Relaxed point defects in Cu2ZnSiTe2Se2 (C2)

Each is one defect in a periodic cell, named by the atoms that it adds and removes. Nearby atoms may have rearranged, and its site needn't be the most stable one. Unless it was free, the lattice is the bulk crystal's, which may come from another functional.

V in place of one Si atom (Cu12Se12Si5Te12VZn6, charge +1), loosely relaxed in r2SCAN:
48
Lattice="-3.8809 8.6401 -5.1669 3.8809 8.6401 5.1669 5.02 0 -10.3143" pbc="T T T"
Se 1.771 10.081 -13.529
Cu 2.507 5.728 -11.735
Cu 2.551 11.505 -11.747
Te 0.594 7.276 -11.003
Zn 5.018 8.533 -10.312
Te 3.006 4.398 -9.635
Te 3.015 10.149 -9.64
Cu 1.118 8.615 -8.87
Se -0.755 10.042 -8.356
Se 5.642 7.141 -8.334
Se 5.624 12.928 -8.34
V 3.764 0.183 -7.741
Si 3.767 5.906 -7.735
Si 3.767 11.662 -7.734
Se 1.891 7.14 -7.134
Se 1.909 12.928 -7.126
Cu -0.007 5.759 -6.572
Cu 6.41 8.61 -6.591
Cu 0.026 11.508 -6.608
Te 4.528 4.399 -5.835
Te -1.887 7.3 -5.822
Te 4.516 10.148 -5.826
Zn 2.513 8.533 -5.157
Zn 2.494 2.841 -5.128
Zn 2.505 14.282 -5.112
Te 0.485 4.414 -4.475
Te 6.942 7.273 -4.464
Te 0.526 10.175 -4.501
Cu 5.028 5.727 -3.734
Cu -1.363 8.664 -3.723
Cu 4.993 11.501 -3.717
Se 3.147 7.152 -3.177
Se 3.131 12.92 -3.148
Si 1.255 0.154 -2.577
Si 1.255 5.906 -2.579
Si 1.258 11.66 -2.576
Se -0.635 7.156 -1.981
Se -0.616 12.922 -2.007
Se 5.757 10.075 -1.939
Cu 3.867 8.653 -1.431
Te 2.027 4.416 -0.681
Te 1.987 10.173 -0.652
Zn 0.018 2.842 -0.031
Zn 0.014 14.283 -0.043
Te 4.403 7.297 0.668
Cu 2.518 5.761 1.417
Cu 2.487 11.507 1.455
Se 3.264 10.039 3.201

V in place of one Si atom (Cu12Se12Si5Te12VZn6, charge -1, atomic moments summing to 1.8 μB), relaxed in r2SCAN:
48
Lattice="-3.8809 8.6401 -5.1669 3.8809 8.6401 5.1669 5.02 0 -10.3143" pbc="T T T"
Se 1.882 10.101 -13.547
Cu 2.544 11.521 -11.764
Cu 2.516 5.72 -11.706
Te 0.629 7.252 -10.963
Zn 4.944 8.547 -10.321
Zn 4.986 14.33 -10.322
Te 3.048 4.358 -9.637
Te 2.966 10.173 -9.635
Cu 1.114 8.586 -8.867
Se 5.616 7.151 -8.364
Se -0.757 10.043 -8.349
Se 5.629 12.928 -8.335
V 3.767 0.225 -7.735
Si 3.766 5.885 -7.735
Si 3.767 11.669 -7.734
Se 1.917 7.152 -7.105
Se 1.904 12.927 -7.133
Cu 0.005 5.758 -6.589
Cu 6.418 8.585 -6.601
Cu 0.024 11.507 -6.602
Te 4.484 4.359 -5.832
Te -1.879 7.292 -5.84
Te 4.566 10.173 -5.833
Zn 2.437 2.787 -5.173
Zn 2.587 8.548 -5.148
Zn 2.548 14.33 -5.146
Te 0.485 4.429 -4.467
Te 6.904 7.252 -4.506
Te 0.575 10.159 -4.511
Cu 5.018 5.719 -3.762
Cu -1.319 8.644 -3.759
Cu 4.99 11.519 -3.703
Se 3.157 7.154 -3.162
Se 3.111 12.928 -3.17
Si 1.257 0.161 -2.577
Si 1.257 5.935 -2.578
Si 1.257 11.659 -2.577
Se -0.644 7.154 -1.993
Se -0.597 12.928 -1.984
Se 5.65 10.098 -1.921
Cu 3.83 8.643 -1.394
Te 2.027 4.429 -0.688
Te 1.937 10.158 -0.642
Zn 0.075 2.787 0.017
Te 4.392 7.292 0.687
Cu 2.508 5.757 1.435
Cu 2.488 11.507 1.449
Se 3.269 10.042 3.194

V in place of one Si atom (Cu12Se12Si5Te12VZn6, charge -3, atomic moments summing to 3.1 μB), relaxed in r2SCAN:
48
Lattice="-3.8809 8.6401 -5.1669 3.8809 8.6401 5.1669 5.02 0 -10.3143" pbc="T T T"
Se 1.895 10.102 -13.517
Cu 2.522 5.728 -11.693
Cu 2.578 11.519 -11.742
Te 0.645 7.246 -10.885
Zn 4.935 8.533 -10.316
Zn 4.984 14.34 -10.323
Te 3.054 4.313 -9.653
Te 2.982 10.159 -9.636
Cu 1.127 8.61 -8.826
Se 5.605 7.147 -8.379
Se -0.77 10.061 -8.363
Se 5.691 12.982 -8.357
V 3.765 0.151 -7.737
Si 3.767 5.839 -7.734
Si 3.767 11.722 -7.734
Se 1.928 7.145 -7.091
Se 1.843 12.981 -7.112
Cu 0.004 5.774 -6.589
Cu 6.406 8.609 -6.642
Cu 0.015 11.502 -6.593
Te 4.476 4.313 -5.814
Te -1.888 7.304 -5.845
Te 4.55 10.158 -5.832
Zn 2.421 2.758 -5.223
Zn 2.596 8.533 -5.154
Zn 2.553 14.34 -5.147
Te 6.889 7.24 -4.586
Te 0.497 4.424 -4.475
Te 0.6 10.118 -4.547
Cu 5.01 5.728 -3.774
Cu -1.321 8.654 -3.759
Cu 4.954 11.518 -3.725
Se 3.153 7.162 -3.158
Se 3.125 12.966 -3.178
Si 1.257 0.171 -2.578
Si 1.257 5.933 -2.577
Si 1.257 11.663 -2.577
Se -0.64 7.161 -1.997
Se -0.611 12.966 -1.975
Se 5.637 10.101 -1.949
Cu 3.834 8.653 -1.393
Te 2.014 4.424 -0.678
Te 1.912 10.119 -0.607
Zn 0.09 2.757 0.068
Te 4.402 7.302 0.691
Cu 2.508 5.773 1.436
Cu 2.498 11.502 1.439
Se 3.283 10.06 3.208

V in place of one Si atom (Cu12Se12Si5Te12VZn6, charge -2, atomic moments summing to 2.5 μB), loosely relaxed in r2SCAN:
48
Lattice="-3.8809 8.6401 -5.1669 3.8809 8.6401 5.1669 5.02 0 -10.3143" pbc="T T T"
Se 1.882 10.09 -13.513
Cu 2.556 11.526 -11.762
Cu 2.515 5.727 -11.684
Te 0.656 7.24 -10.828
Zn 4.929 8.548 -10.333
Zn 4.985 14.347 -10.334
Te 3.068 4.329 -9.634
Te 2.968 10.193 -9.626
Cu 1.137 8.626 -8.785
Se 5.595 7.144 -8.399
Se -0.767 10.066 -8.35
Se 5.636 12.959 -8.334
V 3.767 0.086 -7.734
Si 3.766 5.865 -7.734
Si 3.767 11.698 -7.734
Se 1.937 7.144 -7.07
Se 1.897 12.958 -7.134
Cu 6.395 8.626 -6.684
Cu 0.011 5.75 -6.591
Cu 0.032 11.518 -6.594
Te 4.463 4.329 -5.835
Te -1.865 7.301 -5.849
Te 4.565 10.194 -5.843
Zn 2.412 2.751 -5.228
Zn 2.603 8.55 -5.136
Zn 2.549 14.345 -5.132
Te 6.876 7.241 -4.641
Te 0.493 4.431 -4.463
Te 0.587 10.148 -4.516
Cu 5.019 5.727 -3.784
Cu -1.333 8.654 -3.757
Cu 4.978 11.525 -3.705
Se 3.16 7.156 -3.152
Se 3.097 12.925 -3.167
Si 1.257 0.171 -2.577
Si 1.257 5.943 -2.578
Si 1.257 11.648 -2.576
Se -0.647 7.156 -2.005
Se 5.65 10.088 -1.956
Se -0.583 12.927 -1.987
Cu 3.844 8.652 -1.397
Te 2.019 4.43 -0.692
Te 1.926 10.147 -0.637
Zn 0.098 2.75 0.072
Te 4.378 7.302 0.695
Cu 2.502 5.75 1.436
Cu 2.481 11.518 1.441
Se 3.28 10.064 3.195

V in place of one Si atom (Cu12Se12Si5Te12VZn6, atomic moments summing to 1 μB), loosely relaxed in r2SCAN:
48
Lattice="-3.8809 8.6401 -5.1669 3.8809 8.6401 5.1669 5.02 0 -10.3143" pbc="T T T"
Se 1.829 10.113 -13.555
Cu 2.546 11.512 -11.754
Cu 2.521 5.72 -11.723
Te 0.615 7.236 -10.942
Zn 4.995 8.552 -10.31
Te 3.02 4.385 -9.63
Te 2.998 10.167 -9.631
Cu 1.125 8.604 -8.856
Se 5.632 7.14 -8.352
Se -0.75 10.038 -8.347
Se 5.631 12.93 -8.338
V 3.766 0.192 -7.734
Si 3.766 5.897 -7.735
Si 3.767 11.673 -7.734
Se 1.901 7.14 -7.116
Se 1.902 12.928 -7.131
Cu -0.006 5.757 -6.572
Cu 6.406 8.605 -6.612
Cu 0.024 11.509 -6.606
Te 4.513 4.387 -5.837
Te -1.885 7.296 -5.824
Te 4.534 10.167 -5.837
Zn 2.538 8.552 -5.159
Zn 2.481 2.814 -5.144
Zn 2.53 14.298 -5.122
Te 0.491 4.418 -4.468
Te 6.917 7.238 -4.527
Te 0.541 10.17 -4.503
Cu 5.014 5.72 -3.744
Cu -1.345 8.655 -3.728
Cu 4.989 11.511 -3.713
Se 3.142 7.154 -3.177
Se 3.118 12.919 -3.15
Si 1.257 0.152 -2.577
Si 1.257 5.918 -2.578
Si 1.257 11.658 -2.577
Se -0.628 7.155 -1.978
Se -0.605 12.918 -2.005
Se 5.702 10.112 -1.913
Cu 3.856 8.653 -1.425
Te 2.021 4.419 -0.687
Te 1.972 10.17 -0.651
Zn 0.033 2.814 -0.011
Zn -0.019 14.301 -0.034
Te 4.399 7.294 0.671
Cu 2.518 5.757 1.418
Cu 2.488 11.508 1.453
Se 3.263 10.037 3.192
